Relaxed point defects in Nb3SeI13Al2 (P1)

Each is one defect in a periodic cell, named by the atoms that it adds and removes. Nearby atoms may have rearranged, and its site needn't be the most stable one. Unless it was free, the lattice is the bulk crystal's, which may come from another functional.

One interstitial H atom (Al6HI39Nb9Se3, charge +1), loosely relaxed in r2SCAN+rVV10:
58
Lattice="11.3479 6.596 0.2118 11.3522 -6.5705 0.5911 4.5041 0.417 -14.0432" pbc="T T T"
Nb 10.48 -0.578 -13.762
Nb 12.013 2.117 -13.777
Nb 14.32 6.055 -13.836
Nb 13.558 -0.584 -13.653
Nb 17.275 6.039 -13.731
Nb 15.813 -4.534 -13.473
Nb 18.105 -0.542 -13.509
Nb 19.574 2.045 -13.531
Nb 21.064 -0.526 -13.408
I 10.02 3.615 -12.374
I 8.172 0.376 -12.293
I 10.111 -2.93 -12.172
I 13.892 3.645 -12.231
I 13.797 -2.964 -12.057
Se 4.392 0.367 -12.141
I 17.606 3.635 -12.095
I 15.724 0.392 -12.024
I 17.673 -2.923 -11.873
Se 11.96 0.367 -11.867
I 23.298 0.38 -11.741
Se 19.519 0.378 -11.605
I 13.799 2.478 -8.478
I 9.816 0.239 -8.428
I 13.665 -1.752 -8.305
I 17.434 4.833 -8.338
I 17.395 0.254 -8.164
I 21.377 2.485 -8.213
I 17.586 -4.102 -8.149
I 21.233 -1.748 -8.031
Al 7.204 0.348 -7.923
I 24.968 0.256 -7.894
Al 14.784 0.359 -7.67
Al 22.356 0.363 -7.405
Al 2.487 0.345 -6.056
Al 10.05 0.353 -5.788
Al 17.615 0.364 -5.522
I 7.457 0.443 -5.256
I 11.135 2.489 -5.124
I 15.018 0.442 -5.003
I 11.02 -1.731 -4.857
I 18.696 2.501 -4.855
I 14.807 4.86 -4.908
I 14.919 -4.088 -4.798
I 22.591 0.45 -4.736
I 18.583 -1.719 -4.59
I 5.623 0.979 -1.68
I 11.362 4.233 -1.601
I 7.582 -2.391 -1.542
I 9.531 0.984 -1.537
I 13.216 0.963 -1.415
I 15.15 -2.342 -1.277
I 17.071 0.977 -1.278
I 13.28 -5.624 -1.231
I 20.789 0.985 -1.143
I 11.359 -2.342 -0.958
I 15.132 4.242 -0.996
I 18.921 -2.325 -0.676
H 7.533 -0.099 -0.239

One interstitial H atom (Al6HI39Nb9Se3, charge -1), relaxed in r2SCAN+rVV10:
58
Lattice="11.3479 6.596 0.2118 11.3522 -6.5705 0.5911 4.5041 0.417 -14.0432" pbc="T T T"
Nb 10.54 -0.532 -13.754
Nb 12.024 2.053 -13.775
Nb 14.318 6.047 -13.794
Nb 17.281 6.048 -13.691
Nb 13.507 -0.541 -13.638
Nb 18.109 -0.526 -13.497
Nb 19.59 2.058 -13.522
Nb 15.805 -4.529 -13.433
Nb 21.075 -0.525 -13.399
I 10.022 3.615 -12.393
I 8.172 0.377 -12.26
I 10.108 -2.922 -12.16
I 13.88 3.66 -12.188
Se 4.39 0.367 -12.101
I 17.61 3.632 -12.081
I 13.825 -2.949 -12.014
I 15.741 0.39 -12.005
I 17.669 -2.906 -11.868
Se 11.957 0.385 -11.848
I 23.295 0.388 -11.732
Se 19.533 0.389 -11.599
I 9.742 0.25 -8.443
I 13.8 2.418 -8.437
I 13.687 -1.737 -8.284
I 21.386 2.518 -8.28
I 17.355 4.826 -8.34
I 17.329 0.263 -8.184
I 17.48 -4.117 -8.115
I 21.388 -1.935 -8.113
Al 7.126 0.337 -7.924
I 24.765 0.293 -7.886
Al 14.728 0.35 -7.383
Al 21.649 0.329 -7.122
H 20.078 0.353 -6.446
Al 2.409 0.359 -6.172
Al 18.548 0.38 -5.862
Al 10.015 0.348 -5.799
I 7.413 0.408 -5.257
I 11.054 2.494 -5.113
I 10.976 -1.742 -4.89
I 14.867 0.408 -4.866
I 14.719 4.908 -4.901
I 14.798 -4.08 -4.773
I 18.443 2.625 -4.784
I 22.537 0.438 -4.612
I 18.447 -1.711 -4.516
I 5.656 0.967 -1.665
I 11.365 4.25 -1.573
I 7.59 -2.345 -1.516
I 9.51 0.96 -1.522
I 13.209 0.981 -1.386
I 15.15 -2.333 -1.271
I 17.061 0.969 -1.283
I 13.287 -5.611 -1.184
I 20.769 0.992 -1.087
I 15.137 4.258 -0.985
I 11.355 -2.337 -0.925
I 18.93 -2.325 -0.663

One interstitial H atom (Al14HI91Nb21Se7, atomic moments summing to 0.8 μB), relaxed in r2SCAN+rVV10:
134
Lattice="-8.2853 -7.0046 14.099 -10.6293 0.4001 -14.5785 4.5084 -12.7495 -13.6639" pbc="T T T"
Se -6.245 -12.392 -26.317
I -8.369 -12.525 -22.897
Al -3.406 -12.43 -22.121
Al -8.13 -12.413 -20.258
Al -0.563 -12.411 -19.994
I -7.051 -10.277 -19.59
I -3.157 -12.342 -19.452
I -7.135 -14.484 -19.329
I -8.78 -5.215 -16.177
I -10.616 -15.121 -15.981
I -8.689 -11.806 -15.989
I -6.84 -8.534 -16.038
I -4.989 -11.798 -15.855
I -1.125 -11.801 -15.719
I -10.631 -8.524 -15.722
I -6.849 -15.102 -15.393
I -3.065 -8.516 -15.443
Nb -6.909 -4.546 -14.254
Nb -12.166 -13.724 -14.174
Nb -10.685 -11.134 -14.198
Nb -8.392 -7.138 -14.231
Nb -9.2 -13.727 -14.066
Nb -5.426 -7.138 -14.123
Nb -4.606 -13.72 -13.906
Nb -3.122 -11.134 -13.929
Nb -1.636 -13.723 -13.801
I -12.678 -9.572 -12.782
I -8.902 -2.985 -12.836
I -10.756 -6.217 -12.744
I -12.596 -16.118 -12.566
I -8.814 -9.53 -12.627
I -8.9 -16.153 -12.46
I -5.116 -9.565 -12.517
I -3.195 -6.212 -12.473
I -6.97 -12.803 -12.417
I -1.25 -9.531 -12.352
I -5.03 -16.112 -12.301
Se -10.747 -12.805 -12.273
Se -6.972 -6.218 -12.329
I 0.596 -12.792 -12.156
Se -3.184 -12.805 -12.005
I -12.69 -4.145 -9.208
I -9.023 -1.796 -9.087
I -12.807 -8.378 -9.032
I -8.928 -10.722 -8.894
I -9.09 -6.349 -8.914
I -5.119 -4.136 -8.943
I -12.676 -17.317 -8.827
I -12.868 -12.941 -8.849
I -5.234 -8.369 -8.77
I -9.026 -14.951 -8.726
I -5.119 -17.304 -8.554
I -5.314 -12.916 -8.593
I -1.334 -10.724 -8.609
I -1.521 -6.342 -8.646
I 2.335 -8.372 -8.498
I -1.451 -14.96 -8.44
Al -11.699 -6.262 -8.403
Al -15.477 -12.858 -8.34
Al -7.926 -12.831 -8.08
Al -4.13 -6.253 -8.136
Al -0.349 -12.842 -7.805
Al -8.854 -6.239 -6.273
Al -12.639 -12.828 -6.208
Al -1.287 -6.232 -6.005
Al -5.088 -12.801 -5.949
I -15.349 -4.109 -5.862
I -15.234 -12.773 -5.67
I -11.448 -6.179 -5.733
I -15.423 -8.32 -5.612
I -7.788 -4.097 -5.599
I -11.574 -10.687 -5.533
I -3.881 -6.167 -5.467
I -7.681 -12.746 -5.421
I -4.082 -1.735 -5.399
I -11.64 -14.902 -5.29
I -4.001 -10.665 -5.285
I -7.856 -8.31 -5.346
I -0.22 -4.091 -5.33
I -7.776 -17.278 -5.228
I -0.093 -12.761 -5.135
I -0.293 -8.306 -5.083
I -4.085 -14.874 -5.028
I -16.983 -5.649 -2.271
I -13.281 -5.627 -2.134
I -11.345 -8.946 -1.992
I -9.422 -5.633 -2.004
I -7.562 -2.369 -2.048
I -13.206 -12.22 -1.946
I -9.527 -12.194 -1.852
I -5.708 -5.624 -1.871
I 0.011 -2.358 -1.78
I -7.553 -15.565 -1.717
I -5.598 -12.194 -1.719
I -15.137 -8.94 -1.675
I -3.768 -8.941 -1.725
I -1.849 -5.625 -1.734
I -5.703 -18.798 -1.489
I -1.92 -12.202 -1.542
I -3.788 -2.346 -1.469
I -7.57 -8.934 -1.401
I -3.787 -15.508 -1.082
H -7.603 -13.284 -0.484
Nb -17.489 -7.568 -0.345
Nb -12.896 -7.552 -0.188
Nb -11.412 -4.962 -0.209
Nb -9.929 -7.554 -0.079
Nb -1.544 -0.962 0.023
Nb -9.131 -14.15 0.145
Nb -7.625 -11.517 0.125
Nb -5.322 -7.544 0.079
Nb -3.842 -4.955 0.056
Nb -2.355 -7.548 0.187
Nb -6.119 -14.149 0.253
Nb -3.837 -18.126 0.436
I -15.26 -6.635 1.301
I -13.32 -9.946 1.416
I -9.628 -9.976 1.532
I -5.838 -3.395 1.472
I -7.692 -6.626 1.565
I -1.969 -3.353 1.631
I -5.746 -9.934 1.693
Se -11.475 -6.634 1.714
I -5.834 -16.565 1.854
I -3.905 -13.208 1.894
Se -3.903 -6.627 1.981
Se -7.688 -13.219 2.067
I -13.592 -6.781 5.128
I -9.738 -8.787 5.278
I -5.841 -11.144 5.433
I -6.029 -6.757 5.404
Al -8.637 -6.67 5.914
Al -5.792 -6.648 8.043
I -8.385 -6.589 8.584
